Relaxed structures: amorphous SiO2/HfO2 with an oxide layer of 50% Eu and 50% Ho

Each slab has the added oxide between SiO2 below and HfO2 above. Learned potentials melted, quenched and relaxed it. DFT then relaxed only its middle, for up to 12 steps.

A slab (Eu4Hf24Ho4O108Si24), relaxed in r2SCAN:
164
Lattice="10.5 0 0 0 10.5 0 0 0 30" pbc="T T F"
O 5.676 0.878 5.476
O 5.989 3.707 5.609
O 4.788 8.552 5.692
O 7.83 5.786 5.884
O 5.156 6.067 6.239
O -0.001 6.681 6.331
Si 5.198 10.013 6.296
Si 5.959 2.256 6.359
Si 6.423 5.077 6.385
O 2.629 6.923 6.371
Si 4.192 7.309 6.599
O 1.403 4.589 6.748
Si 8.938 6.659 6.739
O 8.448 8.192 6.732
O 2.158 2.069 6.753
O 8.978 0.225 6.967
O 7.445 2.252 6.982
O 3.774 10.405 6.965
Si 1.363 6.176 7.071
O 10.113 2.678 7.275
O 6.44 9.789 7.317
Si 1.163 3.161 7.435
Si 3.377 1.341 7.549
O 4.737 2.256 7.459
Si 8.029 9.513 7.525
Si 8.837 1.728 7.579
O 6.666 4.734 7.979
O 8.926 6.031 8.249
O 4.245 7.67 8.196
O 1.363 6.406 8.699
O 6.693 7.176 8.82
Si 7.486 5.762 8.933
O 2.813 1.052 9.046
O 1.645 3.34 8.99
O 8.263 9.516 9.135
O 8.643 1.626 9.187
Si 5.213 7.354 9.437
O 0.86 8.87 9.934
Si 2.079 2.143 9.99
O 4.844 5.846 10.011
Si 8.419 0.291 10.136
Si 1.101 7.21 10.124
O 7.342 5.114 10.425
O 0.883 1.216 10.513
O 5.151 8.365 10.682
O 10.269 6.541 10.866
Si 0.65 10.144 10.943
O 7.159 0.546 11.11
Si 5.856 5.211 11.094
O 2.926 2.795 11.209
O 2.312 7.122 11.171
O 9.551 10.289 11.196
O 5.318 3.849 11.78
Si 5.54 7.976 12.222
O 5.934 6.347 12.28
O 1.553 10.043 12.293
Si 3.828 3.47 12.357
Si 10.037 6.435 12.49
O 6.92 8.784 12.556
Si 6.943 10.465 12.617
O 5.4 0.41 12.912
O 3.215 4.824 13.008
Ho 2.31 8.079 13.03
O 0.455 5.2 13.078
O 8.552 6.302 13.097
O 0.1 7.809 13.149
O 4.439 8.157 13.324
O 3.913 2.4 13.587
O 7.961 0.231 13.786
O 0.247 2.682 13.781
Ho 1.343 0.941 14.014
Si 4.583 1.004 14.144
Si 0.433 4.154 14.299
Eu 6.843 5.747 14.406
Eu 8.843 8.653 14.381
Si 3.079 5.277 14.586
O 3.321 0.139 14.689
O 2.377 6.702 14.87
O 0.027 10.124 14.869
O 1.932 4.169 15.173
O 4.563 5.186 15.202
O 5.517 1.208 15.46
O 9.942 4.634 15.49
O 7.4 7.337 15.655
O 7.053 4.059 15.83
O 10.136 8.057 16.463
O 8.076 9.901 16.488
O 1.29 1.322 16.587
Hf 10.033 0.146 16.699
O 8.85 1.845 16.686
Hf 6.99 1.028 16.774
Hf 8.762 3.983 16.908
Eu 3.569 0.232 17.032
O 3.677 2.524 16.982
Ho 5.166 4.08 16.973
Ho 1.454 7.072 16.979
Hf 1.861 3.211 17.352
O 2.537 5.135 17.726
Eu 8.257 7.746 17.66
O 2.714 8.66 17.663
O 8.601 5.568 17.983
O 6.551 2.653 18.075
O 5.785 10.498 18.069
O 10.422 3.477 18.189
O 9.897 9.789 18.477
O 5.815 5.055 18.83
O 2.661 0.245 19.103
O 2.531 3.17 19.28
O 1.412 6.949 19.282
O 6.407 7.994 19.414
O 8.577 1.72 19.724
Hf 2.501 8.64 19.694
Hf 2.459 5.281 19.849
Hf 6.109 3.233 19.959
Hf 5.995 10.098 20.019
Hf 9.772 3.289 20.085
O 3.79 6.911 20.06
Hf 9.711 0.139 20.222
O 4.924 1.597 20.235
Hf 5.643 6.408 20.253
Hf 2.714 1.581 20.45
O 0.6 1.734 20.474
O 7.833 4.051 20.672
O 4.455 4.37 20.718
O 0.829 4.469 20.724
O 4.288 9.389 20.687
O 0.93 9.46 20.719
O 7.885 9.758 20.685
O 2.609 0.398 22.305
O 6.108 0.402 22.306
O 9.601 0.403 22.307
O 2.61 5.648 22.305
O 6.107 5.651 22.304
O 9.601 5.652 22.305
O 2.613 3.122 22.497
O 6.114 3.125 22.502
O 9.613 3.127 22.502
O 2.614 8.373 22.498
O 6.114 8.376 22.503
O 9.612 8.377 22.502
Hf 0.863 4.239 22.789
Hf 4.363 4.24 22.789
Hf 7.862 4.242 22.792
Hf 0.864 9.489 22.79
Hf 4.364 9.489 22.79
Hf 7.862 9.492 22.794
Hf 2.613 1.653 23.889
Hf 6.113 1.654 23.892
Hf 9.612 1.656 23.891
Hf 2.614 6.902 23.887
Hf 6.114 6.903 23.891
Hf 9.612 6.905 23.89
O 0.86 0.36 24.259
O 4.364 0.36 24.262
O 7.858 0.363 24.266
O 0.866 2.801 24.315
O 4.361 2.801 24.316
O 7.864 2.804 24.317
O 0.86 5.61 24.257
O 4.363 5.609 24.261
O 7.858 5.612 24.264
O 0.866 8.05 24.315
O 4.363 8.051 24.316
O 7.864 8.054 24.318

A slab (Eu4Hf24Ho4O108Si24), relaxed in r2SCAN:
164
Lattice="10.5 0 0 0 10.5 0 0 0 29" pbc="T T F"
O 8.543 4.627 5.132
O 1.223 1.496 5.163
O 0.797 4.043 5.156
O 10.306 6.548 5.154
O 3.434 2.932 5.447
O 5.775 4.204 5.393
O 0.224 9.252 5.492
Si 10.056 5 5.636
Si 1.808 2.898 5.772
Si 1.114 0.074 5.944
Si 7.151 4.893 5.956
O 6.842 6.506 5.988
O 2.092 7.518 5.984
Si 0.482 7.724 6.036
O 2.669 10.062 5.998
O 4.549 8.046 6.294
Si 4.738 3.371 6.35
Si 3.081 8.616 6.632
Si 5.918 7.465 6.925
O 5.706 2.26 7.12
O 0.391 0.531 7.313
O 10.038 4.964 7.268
O 1.788 3.089 7.41
O 7.397 4.171 7.403
O 6.677 8.809 7.407
O 8.363 1.619 7.498
O 4.088 4.281 7.546
O 0.072 7.45 7.612
Si 7.131 2.637 7.887
Si 9.507 0.617 8.12
O 5.611 6.534 8.217
O 2.691 8.867 8.197
O 8.942 9.605 8.225
Si 2.647 4.184 8.282
O 1.87 5.605 8.271
Si 0.286 5.98 8.292
Si 7.537 9.067 8.753
O 6.855 2.574 9.476
O 9.86 1.102 9.617
O 7.533 7.658 9.558
Si 6.234 6.697 9.72
Si 2.323 8.887 9.741
O 2.864 3.704 9.804
O 10.155 5.905 9.756
O 6.92 10.086 9.86
O 1.015 9.725 9.958
O 9.088 3.549 10.318
O 2.341 7.334 10.39
O 6.806 5.416 10.48
Si 0.425 0.537 10.727
O 1.58 1.68 10.822
Si 7.791 2.727 10.779
O 5.092 7.218 10.773
O 3.57 9.328 10.759
Si 9.918 4.805 10.909
Si 2.033 3.184 11.091
Si 3.663 7.75 11.252
Si 6.965 0.116 11.409
O 0.818 4.21 11.409
O 8.063 1.32 11.486
O 5.556 0.733 11.871
O 7.045 3.547 12.021
Si 7.329 5.197 12.02
O 8.961 5.423 12.061
O 10.421 0.103 12.151
O 2.976 3.268 12.415
O 7.37 9.578 12.61
O 3.488 7.7 12.877
O 6.64 5.919 13.22
Ho 5.261 2.482 13.267
Eu 5.179 9.481 13.531
O 2.187 5.51 13.569
Si 2.511 3.942 13.908
Si 2.281 7.089 13.917
O 0.911 7.899 13.903
Eu 9.359 9.89 13.889
O 4.616 0.768 14.402
O 1.272 3.207 14.593
O 3.901 3.681 14.661
O 6.465 2.641 15.005
O 8.829 8.153 15.101
Ho 7.337 6.59 15.173
O 5.678 8.176 15.215
O 9.576 1.208 15.31
O 2.805 7.197 15.46
Ho 8.243 3.083 16.014
O 8.877 5.293 16.047
Eu 0.082 7.264 16.058
Hf 0.694 2.011 16.15
O 2.445 1.14 16.334
Eu 4.477 2.137 16.277
O 5.81 5.732 16.444
Hf 4.497 7.237 16.53
O 10.289 3.409 17.171
O 0.279 9.087 17.324
O 4.431 8.84 17.782
O 4.474 3.535 17.982
O 7.548 3.631 17.984
O 0.36 6.213 18.037
O 7.66 0.929 18.099
O 0.469 1.035 18.124
Ho 2.392 10.26 18.132
O 4.404 0.905 18.246
O 7.656 8.92 18.221
Hf 9.319 4.912 18.325
O 4.21 6.247 18.269
O 7.674 6.164 18.313
Hf 5.866 4.916 18.481
Hf 9.376 10.065 18.482
Hf 5.991 10.061 18.648
O 2.29 8.506 19.414
O 2.303 3.286 19.57
Hf 7.654 2.258 19.695
Hf 4.089 2.382 19.683
O 9.467 3.362 19.717
Hf 0.741 7.222 19.75
Hf 0.699 2.225 19.789
Hf 4.025 7.469 19.79
Hf 7.697 7.495 19.766
O 9.592 8.56 19.792
O 5.947 3.371 19.968
O 5.84 8.595 19.984
O 2.394 0.818 20.122
O 6.069 0.803 20.212
O 9.37 0.785 20.17
O 9.424 6.037 20.191
O 5.92 6.088 20.194
O 2.418 6.177 20.292
O 0.667 1.981 21.837
O 4.173 1.978 21.831
O 7.678 1.978 21.831
O 0.676 7.234 21.845
O 4.183 7.233 21.837
O 7.677 7.231 21.84
O 0.674 4.707 22.035
O 4.177 4.705 22.022
O 7.676 4.703 22.031
O 0.672 9.953 22.037
O 4.173 9.953 22.03
O 7.676 9.95 22.033
Hf 2.423 0.57 22.32
Hf 5.925 0.567 22.314
Hf 9.423 0.57 22.321
Hf 2.427 5.823 22.321
Hf 5.927 5.822 22.319
Hf 9.424 5.823 22.327
Hf 0.673 3.235 23.421
Hf 4.175 3.235 23.413
Hf 7.674 3.23 23.418
Hf 0.674 8.486 23.431
Hf 4.176 8.484 23.424
Hf 7.674 8.483 23.427
O 2.422 1.943 23.788
O 5.926 1.939 23.783
O 9.42 1.94 23.794
O 2.428 4.383 23.843
O 5.922 4.381 23.844
O 2.433 7.192 23.796
O 5.926 7.189 23.797
O 9.424 7.191 23.802
O 5.924 9.633 23.847
O 9.422 4.382 23.851
O 2.424 9.635 23.851
O 9.422 9.634 23.855

A slab (Eu4Hf24Ho4O108Si24), relaxed in r2SCAN:
164
Lattice="10.5 0 0 0 10.5 0 0 0 29" pbc="T T F"
O 4.267 8.167 5.042
O 5.078 5.465 5.096
O 4.216 2.88 5.17
O 3.462 0.288 5.285
O 9.48 2.924 5.482
O 6.843 3.628 5.535
O 1.594 2.156 5.564
Si 5.203 6.975 5.721
O 1.657 8.867 5.681
Si 3.172 1.799 5.841
Si 5.261 3.991 5.795
O 6.788 7.422 5.824
Si 3.259 9.254 5.792
O 10.28 0.239 5.917
O 8.656 5.58 6.005
Si 0.085 1.847 6.113
Si 8.335 3.964 6.109
O 9.494 8.159 6.053
Si 0.212 9.227 6.404
Si 8.275 7.118 6.485
O 4.516 6.729 7.161
O 4.916 3.97 7.408
O 3.715 9.208 7.363
O 3.427 1.845 7.452
O 0.013 2.103 7.715
O 8.313 3.641 7.69
O 0.502 9.185 8.023
O 8.092 7.309 8.105
Si 3.869 7.798 8.161
Si 4.4 2.756 8.381
Si 9.313 2.744 8.583
O 2.362 7.375 8.588
O 5.733 1.923 8.776
Si 0.918 7.998 9.054
O 8.344 1.58 9.198
O 10.197 6.956 9.321
O 4.993 8.035 9.387
Si 8.528 6.713 9.535
O 6.608 10.141 9.548
Si 6.852 1.224 9.737
O 3.688 3.295 9.723
O 9.921 3.595 9.86
O 7.801 5.339 9.939
Si 6.301 8.695 10.161
O 7.71 7.877 10.372
O 1.355 8.74 10.409
O 1.607 4.45 10.98
O 6.629 1.793 11.245
Si 2.856 3.418 11.151
Eu 6.355 4.212 11.194
Si 10.476 4.313 11.238
O 9.825 5.858 11.546
O 2.296 1.955 11.62
O 6.032 8.881 11.782
Si 1.605 8.535 11.956
O 3.987 4.07 12.124
O 5.84 6.199 12.098
O 2.232 9.916 12.525
O 10.232 3.572 12.622
O 2.485 7.343 12.623
O 0.083 8.247 12.623
Si 6.476 7.567 12.676
Si 9.62 6.883 12.811
Si 1.86 0.984 12.877
O 8.06 7.369 13.04
O 0.266 0.852 13.187
O 6.828 3.705 13.297
Eu 3.996 5.856 13.527
Eu 6.63 1.191 13.584
O 5.44 7.795 13.947
O 10.263 6.245 14.133
O 2.617 1.489 14.187
O 8.427 0.295 14.317
Si 9.998 0.574 14.605
Ho 10.342 4.058 14.727
Ho 1.345 7.896 14.686
Si 6.873 4.027 14.9
O 5.303 10.365 14.897
Si 4.917 8.801 15.175
O 5.759 5.168 15.326
O 2.587 6.051 15.268
O 3.286 8.866 15.289
O 0.269 9.834 15.423
O 10.015 1.972 15.472
O 6.656 2.491 15.466
O 8.336 4.438 15.511
Ho 3.347 0.691 15.984
O 5.572 8.094 16.441
O 0.547 7.399 16.618
O 0.574 4.683 16.687
O 4.005 2.491 16.759
Ho 8.281 2.104 16.884
Hf 2.035 5.974 17.166
Hf 5.767 6.2 17.188
Hf 0.368 9.306 17.563
O 1.948 0.074 17.668
O 9.549 0.303 17.714
Eu 9.391 5.799 17.699
O 3.905 6.572 17.728
O 7.507 6.964 17.736
O 8.483 3.802 18.236
O 5.821 4.32 18.153
O 2.608 4.272 18.42
O 1.968 7.869 18.519
O 7.339 0.984 18.581
Hf 4.272 3.032 18.556
O 4.232 0.879 18.911
O 9.676 7.873 18.875
O 0.519 2.03 19.548
O 0.445 5.622 19.467
O 5.714 6.573 19.469
Hf 4.027 7.663 19.491
Hf 2.222 0.581 19.618
Hf 9.308 0.719 19.643
Hf 7.389 7.742 19.64
O 5.706 9.057 19.64
Hf 7.184 4.025 19.741
O 0.492 9.832 19.735
Hf 5.988 0.577 19.897
Hf 1.335 3.839 19.861
Hf 0.817 7.55 20.039
O 5.712 2.639 20.069
O 2.911 2.533 20.287
O 8.149 5.892 20.278
O 8.227 9.606 20.35
O 8.414 2.444 20.411
O 2.908 6.277 20.393
O 3.076 9.382 20.361
O 1.718 0.727 21.929
O 6.968 0.724 21.929
O 1.718 4.225 21.93
O 6.966 4.226 21.93
O 1.718 7.726 21.928
O 6.968 7.722 21.928
O 4.246 0.726 22.13
O 9.498 0.723 22.128
O 4.246 4.229 22.129
O 9.496 4.221 22.13
O 4.247 7.727 22.127
O 9.497 7.724 22.126
Hf 3.135 2.477 22.413
Hf 8.385 2.472 22.415
Hf 3.135 5.978 22.414
Hf 8.386 5.973 22.413
Hf 3.135 9.475 22.413
Hf 8.386 9.474 22.413
Hf 0.474 0.722 23.516
Hf 5.721 0.725 23.516
Hf 0.472 4.221 23.516
Hf 5.721 4.226 23.517
Hf 0.471 7.722 23.515
Hf 5.723 7.724 23.515
O 1.769 2.473 23.887
O 4.575 2.478 23.942
O 7.016 2.474 23.885
O 9.828 2.471 23.941
O 1.769 5.976 23.887
O 4.578 5.978 23.94
O 7.02 5.977 23.888
O 9.829 5.972 23.938
O 1.769 9.474 23.887
O 4.577 9.475 23.94
O 7.018 9.477 23.885
O 9.828 9.472 23.94

A slab (Eu4Hf24Ho4O108Si24), relaxed in r2SCAN:
164
Lattice="10.5 0 0 0 10.5 0 0 0 29" pbc="T T F"
O 6.141 0.869 5.182
O 4.824 8.987 5.303
O 6.362 3.542 5.409
O 5.346 5.989 5.36
O 8.602 1.873 5.469
O 3.577 0.885 5.802
Si 7.016 2.098 5.809
Si 4.957 0.007 5.91
O 0.947 1.643 5.943
O 10.083 3.88 5.932
O 1.465 5.712 6.036
O 9.335 6.486 5.993
Si 5.143 7.518 5.97
Si 9.977 2.309 6.278
Si 5.979 4.816 6.338
Si 10.425 5.354 6.488
O 6.708 7.78 6.45
Si 2.174 0.802 6.623
O 1.809 9.721 6.595
O 3.753 7.246 6.833
Si 7.979 6.825 6.868
O 7.331 5.355 7.057
Si 2.366 6.455 7.187
O 6.782 2.084 7.421
O 5.356 10.391 7.508
O 5.014 4.557 7.619
O 1.222 7.476 7.732
O 9.706 1.882 7.824
Si 1.21 9.049 7.942
O 10.347 5.186 8.104
O 2.41 1.189 8.219
O 8.545 7.534 8.188
O 10.334 9.829 8.217
Si 6.513 0.741 8.278
O 2.702 5.34 8.314
O 7.905 10.429 8.297
Si 9.359 0.531 8.658
Si 4.13 4.897 8.935
O 2.07 9.334 9.256
Si 2.603 0.397 9.637
Si 10.408 5.08 9.712
O 6.022 1.172 9.756
O 4.511 3.56 9.833
Si 8.41 7.297 9.811
O 4.514 6.154 9.879
O 9.102 1.195 10.153
O 9.692 3.732 10.186
O 7.022 6.555 10.156
O 3.972 10.299 10.201
O 9.618 6.349 10.277
O 1.375 5.193 10.445
Si 5.607 2.589 10.581
O 8.577 8.608 10.749
O 1.796 1.143 10.769
O 7.154 3.111 10.752
Si 8.749 2.632 10.89
Si 5.653 6.562 11.03
Eu 2.77 8.302 11.252
O 5.227 8.072 11.409
O 0.658 8.669 11.574
Ho 5.472 10.174 11.698
O 4.851 1.981 11.866
Si 1.838 5.189 12.006
Si 9.635 8.827 12.04
O 5.646 5.599 12.32
O 3.054 6.185 12.341
O 9.056 2.641 12.487
Ho 2.677 1.613 12.646
O 1.974 3.7 12.591
O 9.129 10.203 12.673
O 0.554 5.777 12.848
O 3.436 9.789 12.756
O 9.403 7.715 13.252
O 6.299 0.264 13.644
Eu 8.433 1.077 14.042
Eu 0.006 3.838 13.954
Hf 4.466 5.742 14
Si 0.142 6.962 13.987
O 0.745 1.63 14.066
O 1.376 7.899 14.408
O 3.827 1.215 14.528
O 4.526 7.49 14.637
Si 5.358 0.891 14.833
Ho 3.138 9.08 14.762
O 8.486 3.572 15.107
O 2.924 5.034 15.138
O 10.096 5.903 15.103
O 6.325 2.162 15.254
O 5.93 4.828 15.277
Si 6.941 3.605 15.643
Hf 0.822 1.312 15.972
O 9.494 0.492 16.086
O 5.406 10.305 16.051
O 0.813 3.337 16.355
O 2.116 10.324 16.361
Hf 2.394 4.871 17.005
Eu 9.303 5.053 17.025
O 7.192 3.803 17.259
O 4.058 3.891 17.519
O 3.691 6.481 17.619
O 7.631 6.485 17.609
Ho 5.66 5.377 17.712
O 0.743 6.016 17.706
O 7.463 1.315 17.775
O 3.994 1.33 17.881
Hf 5.736 0.172 17.981
Hf 9.047 0.03 18.07
O 0.556 0.966 18.078
Hf 2.53 10.461 18.32
O 7.247 9.405 18.479
O 9.625 8.666 18.605
O 4.323 9.367 18.602
O 9.322 3.58 18.915
O 2.048 3.658 18.959
O 1.957 8.7 19.01
Hf 7.432 2.713 19.237
Hf 3.992 2.809 19.228
Hf 0.529 7.27 19.232
Hf 7.718 7.595 19.191
Hf 3.779 7.554 19.269
Hf 0.482 2.55 19.369
O 5.783 3.878 19.444
O 5.743 6.816 19.584
O 9.164 1.143 19.781
O 5.773 1.317 19.755
O 9.262 6.405 19.819
O 2.302 1.258 19.855
O 2.26 6.364 19.893
O 0.496 2.422 21.417
O 3.99 2.425 21.415
O 7.498 2.422 21.414
O 0.495 7.671 21.412
O 3.99 7.674 21.412
O 7.497 7.672 21.41
O 0.5 5.144 21.608
O 3.997 5.148 21.607
O 7.5 5.146 21.602
O 0.499 10.395 21.607
O 3.998 10.399 21.606
O 7.499 10.397 21.608
Hf 2.248 1.016 21.9
Hf 5.749 1.014 21.898
Hf 9.25 1.013 21.899
Hf 2.248 6.265 21.898
Hf 5.75 6.264 21.893
Hf 9.25 6.263 21.895
Hf 0.499 3.678 23.001
Hf 3.998 3.681 22.998
Hf 7.5 3.68 22.995
Hf 0.498 8.927 22.997
Hf 3.997 8.93 22.996
Hf 7.499 8.926 22.995
O 2.247 2.389 23.372
O 5.747 2.389 23.366
O 9.249 2.386 23.37
O 2.251 4.831 23.428
O 5.751 4.83 23.422
O 9.247 4.829 23.424
O 2.246 7.638 23.368
O 5.748 7.638 23.361
O 9.247 7.635 23.364
O 2.249 10.08 23.426
O 5.748 10.078 23.425
O 9.249 10.076 23.426

A slab (Eu4Hf24Ho4O108Si24), relaxed in r2SCAN:
164
Lattice="10.5 0 0 0 10.5 0 0 0 29" pbc="T T F"
O 1.266 4.502 5.086
O 0.423 7.21 5.195
O 9.204 5.132 5.263
O 2.024 1.841 5.412
O 6.231 4.824 5.451
O 7.524 7.031 5.52
O 1.295 9.807 5.48
O 9.134 9.117 5.635
O 6.347 9.361 5.601
Si 0.225 5.643 5.651
O 3.734 3.728 5.795
Si 2.143 3.384 5.915
Si 7.704 5.474 5.858
Si 0.193 8.676 5.92
O 3.873 10.435 6.003
Si 2.305 0.413 6.145
Si 7.675 8.526 6.082
Si 4.957 4.532 6.48
Si 5.14 9.681 6.676
O 4.251 5.845 7.118
O 0.579 5.734 7.245
O 7.866 5.01 7.406
O 4.654 8.32 7.416
O 1.551 3.405 7.457
O 0.396 8.59 7.511
O 2.048 0.667 7.729
O 5.615 3.677 7.697
O 7.579 8.41 7.707
O 5.914 10.472 7.878
O 7.849 2.363 8.146
Si 7.139 3.821 8.226
Si 4.088 7.032 8.206
Si 1.022 4.642 8.369
O 2.556 7.418 8.556
Si 7.001 9.549 8.701
O 10.295 1.144 8.843
O 10.084 3.8 8.773
Si 1.189 8.236 8.859
Si 9.301 2.377 9.038
Si 1.334 0.695 9.149
O 4.862 6.643 9.586
O 1.475 9.652 9.585
O 8.092 10.237 9.627
O 7.213 4.339 9.786
O 1.507 5.1 9.824
O 6.123 8.831 9.934
O 0.274 7.562 10.025
O 2.066 1.601 10.231
O 8.834 2.487 10.627
Si 5.147 7.788 10.722
Si 8.226 3.953 10.997
O 3.711 8.451 11.024
O 9.495 4.96 11.194
Si 0.625 5.077 11.233
Eu 7.753 9.345 11.618
Si 0.367 7.851 11.664
O 1.257 3.801 12.033
Ho 2.928 1.836 12.08
O 0.942 6.383 12.131
O 5.947 7.548 12.117
O 1.411 9.008 12.147
O 9.439 8.21 12.257
O 7.339 3.914 12.363
Si 3.01 8.954 12.417
O 5.019 2.459 12.715
O 3.701 10.414 12.742
O 7.53 0.388 13.13
Si 6.106 3.494 13.319
Si 1.071 3.432 13.637
O 3.289 7.894 13.569
O 1.473 1.885 13.675
Ho 5.482 0.587 14.084
O 10.034 3.584 14.125
O 5.4 4.761 14.073
O 2.223 4.385 14.306
Eu 5.019 7.034 14.274
Eu 8.971 1.377 14.54
O 6.727 2.774 14.699
O 5.614 9.012 15.145
O 10.326 10.403 15.602
O 7.384 0.275 15.828
O 4.359 1.115 15.751
Ho 9.384 4.758 15.821
Si 2.628 4.77 15.852
Hf 5.711 4.085 16.096
O 7.268 5.452 16.131
O 3.639 6.079 16.056
O 10.243 6.97 16.07
O 3.74 3.626 16.292
O 1.076 4.885 16.428
Si 6.561 9.464 16.359
Hf 9.629 8.783 16.474
O 7.692 8.263 16.604
O 9.121 2.558 16.705
Hf 3.835 1.673 17.49
Eu 0.457 1.218 17.589
O 5.793 2.65 17.578
O 5.942 10.16 17.734
O 2.511 0.082 17.81
O 2.091 2.614 17.767
Ho 7.535 1.37 17.918
O 5.604 5.156 17.94
Hf 0.683 6.332 17.941
O 5.593 7.647 17.901
O 9.136 10.346 17.905
O 9.211 5.38 17.975
Hf 7.26 6.473 18.047
O 2.144 7.742 18.238
O 2.424 5.22 18.332
Hf 3.916 6.597 18.413
O 10.071 8.034 18.363
O 0.197 2.782 19.42
O 7.555 8.041 19.427
Hf 2.475 9.446 19.422
O 3.972 2.839 19.463
O 7.575 2.914 19.479
Hf 2.092 3.685 19.485
Hf 5.694 3.871 19.522
Hf 5.757 9.143 19.508
Hf 9.203 4.09 19.552
Hf 9.13 9.322 19.591
O 4.04 8.088 19.797
O 4.145 0.075 19.926
O 0.453 5.386 19.906
O 7.418 5.415 19.879
O 0.569 10.292 19.873
O 7.478 0.078 19.962
O 4.274 5.414 20.034
O 2.286 4.196 21.592
O 5.79 4.187 21.595
O 9.286 4.191 21.592
O 2.281 9.442 21.592
O 5.787 9.438 21.597
O 9.277 9.441 21.595
O 2.286 1.466 21.794
O 5.787 1.463 21.8
O 9.284 1.466 21.796
O 2.284 6.718 21.778
O 5.783 6.712 21.785
O 9.281 6.715 21.782
Hf 7.535 0.349 22.089
Hf 0.533 0.352 22.081
Hf 4.034 0.352 22.088
Hf 0.533 5.601 22.07
Hf 4.032 5.599 22.076
Hf 7.533 5.596 22.076
Hf 2.286 2.938 23.178
Hf 5.788 2.934 23.182
Hf 9.288 2.937 23.18
Hf 2.282 8.182 23.171
Hf 5.784 8.179 23.176
Hf 9.282 8.18 23.174
O 0.535 4.226 23.543
O 4.033 4.225 23.548
O 0.529 9.471 23.546
O 4.029 9.47 23.55
O 0.537 1.786 23.609
O 4.035 1.786 23.614
O 7.537 1.783 23.617
O 7.538 4.224 23.55
O 0.534 7.03 23.598
O 4.031 7.03 23.602
O 7.533 7.028 23.602
O 7.532 9.468 23.555

A slab (Eu4Hf24Ho4O108Si24), relaxed in r2SCAN:
164
Lattice="10.5 0 0 0 10.5 0 0 0 29" pbc="T T F"
O 4.432 2.27 5.013
O 1.666 3.479 5.13
O 6.175 0.134 5.298
O 7.003 2.709 5.431
O 9.395 3.806 5.357
Si 5.783 1.675 5.74
Si 3.135 2.977 5.746
O 8.606 9.774 5.682
O 7.207 5.324 5.973
O 6.801 7.912 5.955
O 0.163 8.031 6.005
Si 0.353 3.848 6.081
Si 7.929 3.869 6.083
Si 7.053 9.508 6.124
O 0.58 0.2 6.238
O 3.737 4.37 6.311
Si 10.016 9.482 6.421
O 2.503 6.864 6.457
O 0.433 5.36 6.698
O 2.725 1.775 6.751
Si 6.63 6.561 6.86
Si 0.928 6.899 6.911
Si 3.577 5.791 7.057
O 5.041 6.431 7.148
Si 1.262 1.297 7.241
O 0.365 2.667 7.228
O 5.627 1.62 7.374
O 8.175 3.65 7.67
O 6.676 9.743 7.697
O 9.646 9.429 7.989
O 7.392 6.573 8.304
Si 6.426 0.661 8.432
O 2.892 5.455 8.488
O 0.65 7.372 8.466
O 1.536 0.612 8.67
O 7.923 1.244 8.695
Si 8.073 4.038 9.202
Si 10.261 8.502 9.179
O 8.991 5.35 9.62
O 5.556 0.492 9.723
O 6.564 4.194 9.753
Si 8.051 6.709 9.76
O 3.404 7.718 9.846
Si 3.087 6.168 9.973
O 8.966 7.975 10.006
Si 1.102 0.282 10.218
Si 8.631 1.424 10.201
O 8.873 3.05 10.215
O 0.713 9.201 10.242
O 10.142 0.969 10.394
Eu 4.043 9.685 10.588
O 4.408 5.427 10.661
O 1.839 5.656 10.84
Si 5.936 5.186 10.893
O 6.889 6.53 10.868
Ho 0.195 4.489 11.096
O 2.306 0.543 11.182
O 7.835 1.036 11.577
O 5.432 9.02 11.998
O 9.499 5.887 12.141
O 6.196 4.553 12.374
O 0.332 3.2 12.787
Si 7.526 1.033 13.168
O 6.122 1.792 13.527
Si 9.361 6.038 13.69
Eu 6.129 8.421 13.774
Si 6.496 4.897 13.899
O 7.51 10.143 13.992
O 8.61 1.835 14.108
O 8.151 4.848 14.144
O 9.107 7.567 14.19
Hf 9.852 3.313 14.37
O 0.017 5.3 14.55
O 5.961 6.273 14.508
O 1.213 8.399 14.48
O 3.978 8.761 14.535
O 5.648 3.9 14.9
Si 5.577 2.245 15.003
Si 2.656 8.069 15.174
Si 10.252 8.252 15.209
O 4.154 1.616 15.31
O 2.736 6.466 15.437
O 9.789 9.605 15.911
Ho 7.977 0.175 16.196
O 6.569 1.941 16.275
O 10.37 3.206 16.32
Eu 4.546 5.512 16.305
Ho 4.386 10.223 16.259
O 10.37 7.171 16.407
O 6.314 9.189 16.404
Ho 1.057 5.333 16.522
O 2.793 8.771 16.652
O 2.844 4.127 16.863
O 5.119 4.257 18.13
O 8.337 1.612 18.17
O 4.771 6.946 18.175
O 8.166 9.591 18.201
O 4.74 1.714 18.346
O 1.421 1.848 18.345
Hf 10.054 2.819 18.288
O 1.628 6.836 18.281
O 7.917 6.964 18.254
Eu 9.999 8.272 18.324
Hf 6.48 8.444 18.432
O 4.638 9.545 18.366
Hf 3.162 3.004 18.47
O 1.323 9.541 18.486
Hf 6.653 2.989 18.617
O 8.424 4.127 18.613
O 0.591 4.46 18.692
Hf 2.951 8.398 18.697
O 3.111 4.535 19.809
Hf 4.856 5.67 19.814
Hf 8.105 5.776 19.81
Hf 1.271 0.45 19.888
Hf 4.721 0.415 19.924
Hf 8.303 0.365 19.863
Hf 1.435 5.757 19.907
O 6.501 9.791 20.019
O 6.498 4.504 20.117
O 9.976 9.852 20.134
O 10.023 1.914 20.237
O 10.011 6.702 20.193
O 3.026 9.804 20.239
O 3.066 1.839 20.34
O 6.584 1.834 20.261
O 3.102 7.058 20.346
O 6.447 7.072 20.293
O 1.283 0.667 21.967
O 4.784 0.671 21.967
O 8.29 0.666 21.968
O 1.281 5.917 21.968
O 4.78 5.919 21.966
O 8.29 5.918 21.968
O 1.282 3.195 22.163
O 4.779 3.198 22.16
O 8.28 3.195 22.165
O 1.279 8.445 22.167
O 4.778 8.447 22.163
O 8.276 8.444 22.166
Hf 3.03 2.083 22.45
Hf 6.528 2.085 22.452
Hf 10.031 2.082 22.451
Hf 3.028 7.334 22.452
Hf 6.527 7.334 22.453
Hf 10.028 7.332 22.453
Hf 1.282 4.668 23.552
Hf 4.779 4.669 23.551
Hf 8.283 4.669 23.552
Hf 1.28 9.919 23.553
Hf 4.779 9.92 23.552
Hf 8.28 9.918 23.552
O 3.029 0.714 23.923
O 6.531 0.714 23.922
O 10.031 0.712 23.925
O 3.029 5.965 23.925
O 6.531 5.963 23.922
O 10.032 5.963 23.927
O 3.032 3.523 23.977
O 6.528 3.524 23.976
O 10.031 3.522 23.974
O 3.03 8.774 23.978
O 6.525 8.773 23.98
O 10.027 8.772 23.977
